Relaxed structures from a DFT study of Mo substituting for Si at the coincidence interface of tetragonal MoSi2(110) with Ta-terminated WC-type TaN(0001)

They can include metastable forms and reference structures, such as a clean host or a free molecule. Learned potentials proposed many of the starting structures, and made any amorphous part.

A periodic cell (Mo25N27Si47Ta36), relaxed in r2SCAN with the first 30 atoms held:
135
Lattice="9.0347 0 0 4.4959 7.8367 0 -0.1181 0.2051 24.6637" pbc="T T T"
Si 6.396 1.415 0.064
Si 6.456 6.654 0.063
N 3.025 5.264 20.648
N 9.002 5.301 20.585
N 1.533 2.676 20.651
N 4.552 2.669 20.668
N 7.564 2.652 20.658
N 6.036 5.262 20.691
N 4.522 7.891 20.704
N 7.547 7.896 20.689
N 10.575 7.888 20.663
Ta 10.449 4.485 22.004
Ta 9.118 1.787 22.111
Ta 3.07 1.867 22.112
Ta 4.491 4.326 22.139
Ta 7.537 4.374 22.051
Ta 9.072 7.039 22.062
Ta 12.073 6.965 22.113
Ta 6.097 1.79 22.206
Ta 6.049 6.993 22.217
Si 8.618 5.545 24.273
Si 1.763 1.58 24.407
Si 4.114 2.877 24.397
Si 8.509 3.006 24.384
Si 4.082 5.661 24.409
Si 10.723 6.897 24.375
Mo 4.014 0.326 24.519
Mo 8.524 0.362 24.508
Mo 10.94 4.186 24.495
Mo 6.291 4.3 24.497
Si 9.834 3.396 2.025
Si 3.035 4.691 2.048
Mo 9.813 5.995 2.047
Si 0.773 0.783 2.068
Si 5.271 0.763 2.136
Mo 3.043 2.077 2.075
Mo 7.568 2.104 2.081
Si 5.296 3.403 2.068
Si 7.555 4.7 2.059
Mo 5.273 6.005 2.095
Si 7.566 7.321 2.139
Si 12.057 7.313 2.071
Mo 4.179 0.115 4.345
Mo 8.693 0.124 4.332
Si 1.928 1.441 4.331
Si 6.449 1.439 4.349
Si 4.15 2.727 4.333
Si 8.685 2.732 4.347
Mo 6.426 4.042 4.328
Mo 10.942 4.042 4.325
Si 8.696 5.347 4.324
Si 10.923 6.638 4.322
Si 4.168 5.35 4.356
Si 6.401 6.643 4.354
Si 0.787 0.765 6.591
Si 5.289 0.765 6.613
Mo 3.045 2.076 6.592
Mo 7.563 2.075 6.588
Si 5.306 3.382 6.582
Si 9.835 3.382 6.606
Si 3.021 4.668 6.606
Si 7.538 4.676 6.587
Mo 5.293 5.991 6.601
Mo 9.81 5.99 6.575
Si 7.557 7.31 6.622
Si 12.084 7.31 6.584
Mo 4.189 0.118 8.835
Mo 8.703 0.119 8.836
Mo 6.422 4.001 8.839
Si 8.702 5.355 8.804
Si 10.916 6.615 8.792
Si 1.936 1.404 8.922
Si 6.431 1.41 8.865
Si 4.172 2.724 8.89
Si 8.692 2.707 8.87
Mo 10.94 4.027 8.86
Si 4.173 5.33 8.862
Si 6.431 6.645 8.914
Si 7.571 4.736 10.864
Si 12.029 7.259 10.863
Mo 7.558 2.01 11.108
Mo 3.06 2.196 11.105
Mo 5.3 5.941 11.096
Mo 9.812 5.938 11.07
Si 0.763 0.683 11.247
Si 5.405 3.355 11.213
Si 9.759 3.378 11.205
Si 3.005 4.762 11.226
Si 5.322 0.662 11.267
Mo 7.537 7.361 11.482
Ta 7.532 4.461 13.393
Ta 12.084 7.071 13.41
Ta 6.017 1.852 13.537
Ta 9.062 1.868 13.537
Ta 4.449 4.399 13.485
Ta 10.64 4.391 13.502
Ta 3.04 1.675 13.622
Ta 5.963 7.069 13.621
Ta 9.115 7.052 13.591
N 7.549 2.674 14.938
N 6.036 5.286 14.942
N 9.048 5.288 14.943
N 1.532 2.677 14.992
N 4.531 2.68 14.996
N 3.034 5.296 14.955
N 4.503 7.93 14.993
N 7.529 7.862 15.05
N 10.565 7.937 14.988
Ta 7.545 4.417 16.344
Ta 3.034 1.799 16.419
Ta 6.047 1.812 16.392
Ta 9.056 1.813 16.39
Ta 4.536 4.417 16.375
Ta 10.554 4.418 16.366
Ta 6.025 7.025 16.422
Ta 9.049 7.027 16.403
Ta 12.056 7.038 16.369
N 1.525 2.673 17.82
N 4.547 2.674 17.834
N 7.548 2.673 17.813
N 3.03 5.291 17.803
N 6.036 5.282 17.819
N 9.042 5.279 17.794
N 4.52 7.895 17.829
N 7.529 7.893 17.844
N 10.559 7.903 17.821
Ta 7.538 4.412 19.219
Ta 10.551 4.414 19.215
Ta 9.04 7.028 19.236
Ta 12.06 7.019 19.247
Ta 3.036 1.797 19.265
Ta 6.056 1.796 19.266
Ta 9.064 1.797 19.251
Ta 4.535 4.412 19.255
Ta 6.032 7.022 19.284

A periodic cell (Mo25N27Si47Ta36), relaxed in r2SCAN with the first 30 atoms held:
135
Lattice="9.0347 0 0 4.4959 7.8367 0 -0.1181 0.2051 24.6637" pbc="T T T"
Si 6.396 1.415 0.064
Si 6.456 6.654 0.063
N 3.025 5.264 20.648
N 9.002 5.301 20.585
N 1.533 2.676 20.651
N 4.552 2.669 20.668
N 7.564 2.652 20.658
N 6.036 5.262 20.691
N 4.522 7.891 20.704
N 7.547 7.896 20.689
N 10.575 7.888 20.663
Ta 10.449 4.485 22.004
Ta 9.118 1.787 22.111
Ta 3.07 1.867 22.112
Ta 4.491 4.326 22.139
Ta 7.537 4.374 22.051
Ta 9.072 7.039 22.062
Ta 12.073 6.965 22.113
Ta 6.097 1.79 22.206
Ta 6.049 6.993 22.217
Si 8.618 5.545 24.273
Si 1.763 1.58 24.407
Si 4.114 2.877 24.397
Si 8.509 3.006 24.384
Si 4.082 5.661 24.409
Si 10.723 6.897 24.375
Mo 4.014 0.326 24.519
Mo 8.524 0.362 24.508
Mo 10.94 4.186 24.495
Mo 6.291 4.3 24.497
Si 9.825 3.402 2.025
Si 3.025 4.698 2.049
Mo 9.803 6.001 2.048
Si 0.764 0.79 2.068
Si 5.262 0.77 2.136
Mo 3.033 2.083 2.075
Mo 7.559 2.111 2.082
Si 5.287 3.409 2.068
Si 7.546 4.706 2.06
Mo 5.264 6.011 2.094
Si 7.556 7.328 2.139
Si 12.047 7.319 2.071
Mo 4.162 0.129 4.345
Mo 8.673 0.137 4.331
Si 1.909 1.454 4.33
Si 4.134 2.74 4.331
Mo 6.409 4.053 4.329
Mo 10.924 4.055 4.325
Si 8.679 5.36 4.326
Si 10.905 6.652 4.322
Si 6.431 1.451 4.351
Si 8.666 2.744 4.351
Si 4.149 5.362 4.353
Si 6.382 6.655 4.354
Si 0.76 0.783 6.588
Si 5.267 0.783 6.623
Mo 3.017 2.096 6.591
Mo 7.538 2.089 6.597
Si 5.279 3.401 6.584
Si 9.813 3.404 6.605
Si 2.998 4.692 6.607
Si 7.511 4.694 6.585
Mo 5.265 6.011 6.593
Mo 9.785 6.009 6.575
Si 7.532 7.331 6.611
Si 12.056 7.327 6.591
Mo 4.138 0.133 8.821
Mo 8.69 0.125 8.849
Mo 6.389 4.048 8.829
Si 8.672 5.369 8.795
Si 10.868 6.654 8.815
Si 1.892 1.448 8.897
Si 6.39 1.43 8.908
Si 4.144 2.734 8.893
Si 8.659 2.732 8.859
Mo 10.903 4.061 8.858
Si 4.141 5.348 8.873
Si 6.397 6.667 8.874
Si 7.538 4.745 10.864
Si 11.964 7.311 10.871
Mo 7.545 2.056 11.091
Mo 2.957 2.22 11.093
Mo 5.307 5.97 11.113
Mo 9.757 5.961 11.089
Si 0.765 0.696 11.209
Si 5.39 3.375 11.224
Si 9.7 3.427 11.216
Si 2.982 4.794 11.217
Mo 5.204 0.78 11.445
Si 7.504 7.38 11.414
Ta 7.564 4.444 13.402
Ta 12.067 7.09 13.418
Ta 9.132 1.848 13.5
Ta 4.449 4.425 13.49
Ta 10.649 4.389 13.499
Ta 3.084 1.66 13.6
Ta 6.095 1.846 13.6
Ta 5.985 7.036 13.59
Ta 9.057 7.019 13.603
N 6.038 5.286 14.941
N 1.561 2.666 14.981
N 4.547 2.669 14.984
N 7.603 2.688 14.957
N 3.04 5.299 14.958
N 9.075 5.273 14.955
N 7.554 7.842 15.041
N 4.523 7.914 14.977
N 10.562 7.91 14.999
Ta 7.562 4.41 16.35
Ta 3.049 1.794 16.411
Ta 6.064 1.805 16.408
Ta 9.078 1.802 16.384
Ta 4.547 4.41 16.374
Ta 10.574 4.408 16.366
Ta 6.04 7.015 16.411
Ta 9.061 7.012 16.408
Ta 12.065 7.03 16.369
N 1.537 2.665 17.815
N 4.553 2.669 17.833
N 7.563 2.668 17.814
N 3.04 5.286 17.804
N 6.044 5.279 17.818
N 9.053 5.272 17.797
N 4.532 7.89 17.826
N 7.537 7.89 17.839
N 10.567 7.896 17.827
Ta 9.07 1.794 19.249
Ta 7.543 4.409 19.221
Ta 10.556 4.41 19.216
Ta 9.045 7.026 19.237
Ta 12.066 7.017 19.248
Ta 3.041 1.794 19.263
Ta 6.061 1.794 19.269
Ta 4.539 4.41 19.255
Ta 6.036 7.02 19.281

A periodic cell (Mo25N27Si47Ta36), relaxed in r2SCAN with the first 30 atoms held:
135
Lattice="9.0347 0 0 4.4959 7.8367 0 -0.1181 0.2051 24.6637" pbc="T T T"
Si 6.396 1.415 0.064
Si 6.456 6.654 0.063
N 3.025 5.264 20.648
N 9.002 5.301 20.585
N 1.533 2.676 20.651
N 4.552 2.669 20.668
N 7.564 2.652 20.658
N 6.036 5.262 20.691
N 4.522 7.891 20.704
N 7.547 7.896 20.689
N 10.575 7.888 20.663
Ta 10.449 4.485 22.004
Ta 9.118 1.787 22.111
Ta 3.07 1.867 22.112
Ta 4.491 4.326 22.139
Ta 7.537 4.374 22.051
Ta 9.072 7.039 22.062
Ta 12.073 6.965 22.113
Ta 6.097 1.79 22.206
Ta 6.049 6.993 22.217
Si 8.618 5.545 24.273
Si 1.763 1.58 24.407
Si 4.114 2.877 24.397
Si 8.509 3.006 24.384
Si 4.082 5.661 24.409
Si 10.723 6.897 24.375
Mo 4.014 0.326 24.519
Mo 8.524 0.362 24.508
Mo 10.94 4.186 24.495
Mo 6.291 4.3 24.497
Si 9.834 3.399 2.024
Si 3.035 4.694 2.047
Mo 9.813 5.998 2.047
Si 0.773 0.786 2.068
Si 5.271 0.766 2.137
Mo 3.043 2.08 2.075
Mo 7.568 2.107 2.079
Si 5.296 3.406 2.069
Si 7.555 4.703 2.059
Mo 5.273 6.008 2.094
Si 7.566 7.325 2.139
Si 12.056 7.316 2.071
Mo 4.178 0.123 4.346
Mo 8.692 0.131 4.329
Si 1.927 1.448 4.33
Si 4.15 2.733 4.335
Si 8.684 2.738 4.346
Mo 6.426 4.047 4.325
Mo 10.942 4.048 4.326
Si 8.696 5.353 4.325
Si 10.922 6.644 4.319
Si 6.449 1.446 4.351
Si 4.168 5.356 4.353
Si 6.4 6.65 4.353
Si 0.789 0.778 6.588
Si 5.289 0.772 6.618
Mo 3.047 2.083 6.599
Mo 7.56 2.087 6.587
Si 5.306 3.394 6.583
Si 9.835 3.395 6.607
Si 3.023 4.684 6.603
Si 7.538 4.686 6.582
Mo 5.296 5.998 6.591
Mo 9.803 6.004 6.574
Si 7.555 7.321 6.618
Si 12.079 7.316 6.582
Mo 8.698 0.118 8.791
Mo 6.419 4.028 8.839
Mo 10.946 4.063 8.848
Si 8.701 5.363 8.796
Si 10.918 6.64 8.799
Mo 4.191 0.129 8.877
Si 1.909 1.441 8.942
Si 6.434 1.428 8.864
Si 4.174 2.734 8.876
Si 8.7 2.713 8.871
Si 4.177 5.339 8.865
Si 6.41 6.681 8.887
Si 7.581 4.724 10.868
Si 12.101 7.308 10.863
Mo 7.568 2.033 11.1
Mo 3.046 2.226 11.094
Mo 5.321 5.96 11.107
Mo 9.779 5.97 11.084
Si 5.315 0.676 11.225
Si 5.43 3.396 11.216
Si 9.749 3.387 11.215
Si 3 4.792 11.216
Mo 0.869 0.744 11.437
Si 7.593 7.326 11.387
Ta 7.517 4.445 13.4
Ta 12.092 7.091 13.42
Ta 5.987 1.843 13.503
Ta 4.452 4.405 13.475
Ta 10.643 4.415 13.515
Ta 3.031 1.664 13.61
Ta 9.036 1.865 13.592
Ta 6.024 7.032 13.618
Ta 9.108 7.041 13.575
N 9.055 5.288 14.942
N 1.538 2.669 14.986
N 4.524 2.677 14.987
N 7.512 2.683 14.957
N 3.042 5.301 14.96
N 6.022 5.271 14.956
N 7.53 7.85 15.045
N 4.525 7.912 14.996
N 10.565 7.923 14.976
Ta 3.032 1.795 16.413
Ta 6.038 1.805 16.387
Ta 9.053 1.806 16.404
Ta 4.529 4.409 16.376
Ta 7.538 4.411 16.351
Ta 10.556 4.414 16.367
Ta 6.028 7.013 16.423
Ta 9.047 7.018 16.397
Ta 12.058 7.032 16.369
N 1.528 2.67 17.821
N 4.543 2.669 17.831
N 7.541 2.669 17.815
N 3.029 5.287 17.804
N 6.033 5.278 17.82
N 9.041 5.277 17.796
N 4.521 7.889 17.834
N 7.53 7.891 17.841
N 10.556 7.899 17.819
Ta 7.537 4.41 19.221
Ta 10.55 4.412 19.216
Ta 9.04 7.027 19.235
Ta 12.059 7.017 19.248
Ta 3.036 1.795 19.264
Ta 6.055 1.794 19.265
Ta 9.063 1.795 19.253
Ta 4.534 4.409 19.255
Ta 6.031 7.02 19.285

A periodic cell (Mo25N27Si47Ta36), relaxed in r2SCAN with the first 30 atoms held:
135
Lattice="9.0347 0 0 4.4959 7.8367 0 -0.1181 0.2051 24.6637" pbc="T T T"
Si 6.396 1.415 0.064
Si 6.456 6.654 0.063
N 3.025 5.264 20.648
N 9.002 5.301 20.585
N 1.533 2.676 20.651
N 4.552 2.669 20.668
N 7.564 2.652 20.658
N 6.036 5.262 20.691
N 4.522 7.891 20.704
N 7.547 7.896 20.689
N 10.575 7.888 20.663
Ta 10.449 4.485 22.004
Ta 9.118 1.787 22.111
Ta 3.07 1.867 22.112
Ta 4.491 4.326 22.139
Ta 7.537 4.374 22.051
Ta 9.072 7.039 22.062
Ta 12.073 6.965 22.113
Ta 6.097 1.79 22.206
Ta 6.049 6.993 22.217
Si 8.618 5.545 24.273
Si 1.763 1.58 24.407
Si 4.114 2.877 24.397
Si 8.509 3.006 24.384
Si 4.082 5.661 24.409
Si 10.723 6.897 24.375
Mo 4.014 0.326 24.519
Mo 8.524 0.362 24.508
Mo 10.94 4.186 24.495
Mo 6.291 4.3 24.497
Si 9.854 3.375 2.026
Si 3.056 4.67 2.046
Mo 9.834 5.975 2.047
Si 5.292 0.741 2.139
Si 0.793 0.764 2.068
Mo 3.064 2.057 2.075
Mo 7.588 2.083 2.081
Si 5.317 3.383 2.071
Si 7.576 4.681 2.057
Mo 5.295 5.984 2.097
Si 7.588 7.3 2.139
Si 12.077 7.293 2.071
Mo 4.219 0.075 4.347
Mo 8.731 0.086 4.333
Si 1.966 1.402 4.332
Si 4.189 2.687 4.333
Si 8.725 2.693 4.346
Mo 6.467 4 4.328
Mo 10.981 4.003 4.324
Si 8.736 5.307 4.324
Si 10.963 6.599 4.322
Si 6.491 1.4 4.354
Si 4.207 5.31 4.353
Si 6.44 6.603 4.354
Si 0.845 0.71 6.592
Si 5.345 0.705 6.615
Mo 3.106 2.012 6.593
Mo 7.622 2.016 6.599
Si 5.364 3.327 6.58
Si 9.894 3.325 6.612
Si 3.082 4.611 6.604
Si 7.596 4.619 6.585
Mo 5.351 5.935 6.59
Mo 9.864 5.939 6.576
Si 7.612 7.254 6.619
Si 12.145 7.251 6.59
Mo 6.488 3.953 8.832
Mo 11.034 3.959 8.826
Si 8.785 5.258 8.802
Si 10.983 6.545 8.79
Mo 13.284 7.858 8.841
Si 6.519 1.336 8.864
Si 1.989 1.369 8.939
Si 4.265 2.646 8.873
Si 8.774 2.644 8.906
Si 4.245 5.248 8.865
Si 6.489 6.566 8.88
Mo 8.75 7.86 8.878
Si 7.723 4.532 10.864
Si 12.118 7.153 10.859
Mo 7.642 1.94 11.095
Mo 3.308 1.973 11.082
Mo 5.368 5.869 11.119
Mo 9.86 5.871 11.08
Si 5.465 0.544 11.209
Si 5.491 3.312 11.222
Si 7.628 7.154 11.235
Si 0.837 0.584 11.332
Si 3.065 4.656 11.265
Mo 10.01 3.123 11.43
Ta 7.506 4.449 13.396
Ta 12.065 7.108 13.41
Ta 5.927 1.832 13.486
Ta 4.458 4.414 13.512
Ta 9.012 7.171 13.509
Ta 8.993 1.808 13.616
Ta 2.86 1.855 13.612
Ta 10.561 4.514 13.58
Ta 6.008 7.034 13.572
N 7.497 2.716 14.944
N 5.988 5.32 14.947
N 9.011 5.331 14.94
N 1.45 2.724 15.034
N 4.481 2.704 14.983
N 3.022 5.317 14.986
N 4.491 7.914 14.996
N 7.498 7.918 15.01
N 10.515 7.952 14.955
Ta 7.511 4.443 16.345
Ta 2.998 1.826 16.414
Ta 6.014 1.832 16.375
Ta 9.021 1.826 16.413
Ta 4.508 4.438 16.383
Ta 10.527 4.45 16.394
Ta 6.006 7.045 16.407
Ta 9.015 7.051 16.375
Ta 12.031 7.053 16.368
N 1.504 2.686 17.831
N 4.526 2.685 17.831
N 7.52 2.69 17.814
N 3.012 5.308 17.812
N 6.017 5.302 17.819
N 9.016 5.304 17.795
N 4.503 7.904 17.832
N 7.512 7.909 17.833
N 10.535 7.917 17.809
Ta 7.527 4.422 19.22
Ta 10.539 4.423 19.222
Ta 9.029 7.037 19.229
Ta 12.049 7.027 19.247
Ta 3.026 1.804 19.263
Ta 6.044 1.803 19.262
Ta 9.053 1.804 19.256
Ta 4.525 4.419 19.257
Ta 6.022 7.03 19.28

A periodic cell (Mo25N27Si47Ta36), relaxed in r2SCAN with the first 30 atoms held:
135
Lattice="9.0347 0 0 4.4959 7.8367 0 -0.1181 0.2051 24.6637" pbc="T T T"
Si 6.396 1.415 0.064
Si 6.456 6.654 0.063
N 3.025 5.264 20.648
N 9.002 5.301 20.585
N 1.533 2.676 20.651
N 4.552 2.669 20.668
N 7.564 2.652 20.658
N 6.036 5.262 20.691
N 4.522 7.891 20.704
N 7.547 7.896 20.689
N 10.575 7.888 20.663
Ta 10.449 4.485 22.004
Ta 9.118 1.787 22.111
Ta 3.07 1.867 22.112
Ta 4.491 4.326 22.139
Ta 7.537 4.374 22.051
Ta 9.072 7.039 22.062
Ta 12.073 6.965 22.113
Ta 6.097 1.79 22.206
Ta 6.049 6.993 22.217
Si 8.618 5.545 24.273
Si 1.763 1.58 24.407
Si 4.114 2.877 24.397
Si 8.509 3.006 24.384
Si 4.082 5.661 24.409
Si 10.723 6.897 24.375
Mo 4.014 0.326 24.519
Mo 8.524 0.362 24.508
Mo 10.94 4.186 24.495
Mo 6.291 4.3 24.497
Si 9.812 3.383 2.022
Mo 9.79 5.981 2.045
Si 5.248 0.75 2.134
Si 0.75 0.77 2.07
Mo 3.018 2.063 2.073
Mo 7.546 2.092 2.083
Si 5.273 3.39 2.064
Si 3.012 4.678 2.05
Si 7.532 4.687 2.061
Mo 5.252 5.992 2.09
Si 7.543 7.309 2.14
Si 12.033 7.3 2.067
Mo 4.135 0.093 4.345
Mo 8.647 0.099 4.326
Si 1.884 1.417 4.329
Si 6.405 1.415 4.348
Si 4.109 2.704 4.327
Si 8.64 2.706 4.35
Mo 6.383 4.016 4.325
Mo 10.899 4.016 4.324
Si 4.123 5.325 4.348
Si 8.653 5.322 4.321
Si 10.879 6.613 4.321
Si 6.356 6.618 4.355
Si 0.718 0.727 6.581
Si 5.228 0.729 6.619
Mo 2.982 2.034 6.596
Mo 7.5 2.031 6.588
Si 5.238 3.346 6.577
Si 9.768 3.351 6.602
Si 2.958 4.638 6.606
Si 7.477 4.64 6.586
Mo 5.225 5.96 6.588
Mo 9.744 5.964 6.572
Si 7.495 7.272 6.616
Si 12.016 7.271 6.58
Si 1.826 1.366 8.844
Mo 6.352 3.979 8.785
Mo 10.838 3.992 8.841
Si 8.619 5.295 8.804
Si 10.831 6.58 8.793
Mo 13.125 7.898 8.842
Si 6.336 1.389 8.886
Si 4.093 2.694 8.909
Si 8.606 2.662 8.873
Si 4.096 5.263 8.872
Si 6.339 6.589 8.877
Mo 8.584 7.887 8.879
Si 7.431 4.581 10.868
Si 11.947 7.209 10.871
Mo 2.846 2.063 11.025
Mo 7.48 1.978 11.107
Mo 5.245 5.883 11.11
Mo 9.73 5.915 11.094
Si 0.64 0.601 11.204
Si 9.666 3.366 11.219
Si 2.961 4.683 11.239
Si 7.515 7.203 11.247
Si 5.22 0.629 11.34
Mo 5.114 3.186 11.422
Ta 7.593 4.464 13.407
Ta 12.119 7.108 13.418
Ta 9.186 1.856 13.489
Ta 10.643 4.43 13.536
Ta 6.07 7.144 13.518
Ta 3.217 1.812 13.593
Ta 6.124 1.826 13.599
Ta 4.535 4.516 13.592
Ta 9.094 7.044 13.573
N 7.617 2.717 14.942
N 6.086 5.338 14.946
N 1.599 2.706 14.977
N 4.618 2.728 15.027
N 3.052 5.324 14.996
N 9.11 5.32 14.957
N 4.572 7.947 14.958
N 7.586 7.913 15.012
N 10.598 7.921 14.991
Ta 7.588 4.443 16.347
Ta 3.081 1.826 16.408
Ta 6.092 1.827 16.411
Ta 9.101 1.833 16.374
Ta 4.574 4.449 16.409
Ta 10.594 4.44 16.377
Ta 9.082 7.047 16.397
Ta 6.071 7.052 16.393
Ta 12.093 7.056 16.374
N 1.555 2.684 17.816
N 4.574 2.687 17.843
N 7.582 2.689 17.813
N 3.054 5.309 17.817
N 6.068 5.309 17.821
N 9.069 5.298 17.798
N 4.553 7.911 17.82
N 7.555 7.911 17.834
N 10.585 7.914 17.826
Ta 9.08 1.804 19.246
Ta 7.553 4.421 19.22
Ta 10.564 4.422 19.219
Ta 9.054 7.037 19.235
Ta 12.075 7.028 19.249
Ta 3.05 1.804 19.262
Ta 6.071 1.803 19.27
Ta 4.55 4.421 19.263
Ta 6.047 7.032 19.277

A periodic cell (Mo25N27Si47Ta36), relaxed in r2SCAN with the first 30 atoms held:
135
Lattice="9.0347 0 0 4.4959 7.8367 0 -0.1181 0.2051 24.6637" pbc="T T T"
Si 6.396 1.415 0.064
Si 6.456 6.654 0.063
N 3.025 5.264 20.648
N 9.002 5.301 20.585
N 1.533 2.676 20.651
N 4.552 2.669 20.668
N 7.564 2.652 20.658
N 6.036 5.262 20.691
N 4.522 7.891 20.704
N 7.547 7.896 20.689
N 10.575 7.888 20.663
Ta 10.449 4.485 22.004
Ta 9.118 1.787 22.111
Ta 3.07 1.867 22.112
Ta 4.491 4.326 22.139
Ta 7.537 4.374 22.051
Ta 9.072 7.039 22.062
Ta 12.073 6.965 22.113
Ta 6.097 1.79 22.206
Ta 6.049 6.993 22.217
Si 8.618 5.545 24.273
Si 1.763 1.58 24.407
Si 4.114 2.877 24.397
Si 8.509 3.006 24.384
Si 4.082 5.661 24.409
Si 10.723 6.897 24.375
Mo 4.014 0.326 24.519
Mo 8.524 0.362 24.508
Mo 10.94 4.186 24.495
Mo 6.291 4.3 24.497
Si 9.825 3.357 2.022
Mo 9.802 5.956 2.047
Si 0.762 0.745 2.071
Si 5.261 0.722 2.134
Mo 3.031 2.037 2.077
Mo 7.558 2.066 2.086
Si 5.286 3.364 2.066
Si 3.026 4.651 2.051
Si 7.544 4.661 2.061
Mo 5.265 5.966 2.094
Si 7.557 7.281 2.142
Si 12.046 7.274 2.065
Mo 4.162 0.039 4.349
Mo 8.673 0.048 4.331
Si 1.91 1.367 4.331
Si 6.43 1.363 4.349
Si 4.132 2.653 4.332
Si 8.665 2.657 4.35
Mo 6.406 3.967 4.332
Mo 10.923 3.968 4.326
Si 4.147 5.274 4.349
Si 8.678 5.271 4.323
Si 10.904 6.562 4.32
Si 6.38 6.566 4.357
Si 0.755 0.654 6.581
Si 5.263 0.657 6.62
Mo 3.02 1.959 6.595
Mo 7.535 1.961 6.591
Si 5.274 3.273 6.586
Si 9.811 3.273 6.602
Si 2.998 4.56 6.613
Si 7.507 4.561 6.59
Mo 5.262 5.883 6.603
Mo 9.78 5.886 6.579
Si 7.534 7.202 6.611
Si 12.052 7.197 6.581
Mo 6.392 3.87 8.829
Mo 10.897 3.873 8.835
Si 8.676 5.204 8.787
Si 10.886 6.473 8.803
Mo 13.165 7.817 8.836
Si 1.879 1.26 8.864
Si 6.4 1.279 8.877
Si 4.119 2.594 8.943
Si 8.658 2.568 8.867
Si 4.13 5.182 8.907
Si 6.383 6.491 8.865
Mo 8.649 7.796 8.883
Si 7.565 4.505 10.847
Si 12.03 7.009 10.866
Mo 2.941 1.753 11.088
Mo 7.528 1.923 11.118
Mo 5.305 5.788 11.105
Mo 9.776 5.812 11.081
Si 0.667 0.523 11.2
Si 5.326 0.531 11.224
Si 7.562 7.001 11.222
Si 5.349 3.211 11.33
Si 9.735 3.257 11.281
Mo 3.057 4.36 11.424
Ta 7.561 4.511 13.393
Ta 12.09 7.09 13.411
Ta 6.066 1.844 13.544
Ta 9.143 1.841 13.511
Ta 6.077 7.215 13.488
Ta 9.053 7.191 13.514
Ta 3.115 1.981 13.633
Ta 4.578 4.525 13.611
Ta 10.575 4.52 13.582
N 7.581 2.729 14.925
N 9.065 5.386 14.948
N 0.062 0.13 14.958
N 3.069 0.147 14.994
N 6.081 0.134 14.975
N 1.548 2.768 14.997
N 4.602 2.779 15.036
N 3.057 5.358 15.001
N 6.085 5.386 14.95
Ta 7.571 4.48 16.342
Ta 3.063 1.865 16.418
Ta 6.079 1.861 16.396
Ta 9.079 1.862 16.378
Ta 4.568 4.484 16.417
Ta 10.573 4.483 16.394
Ta 6.06 7.091 16.385
Ta 9.065 7.092 16.381
Ta 12.081 7.086 16.367
N 1.541 2.707 17.821
N 4.566 2.708 17.843
N 7.569 2.711 17.81
N 3.046 5.334 17.821
N 6.062 5.335 17.819
N 9.054 5.329 17.795
N 4.542 7.932 17.817
N 7.547 7.935 17.827
N 10.573 7.939 17.817
Ta 9.073 1.817 19.247
Ta 7.547 4.435 19.218
Ta 10.558 4.436 19.222
Ta 12.07 7.041 19.248
Ta 9.049 7.05 19.231
Ta 3.045 1.817 19.264
Ta 6.066 1.815 19.267
Ta 4.545 4.434 19.265
Ta 6.042 7.045 19.275
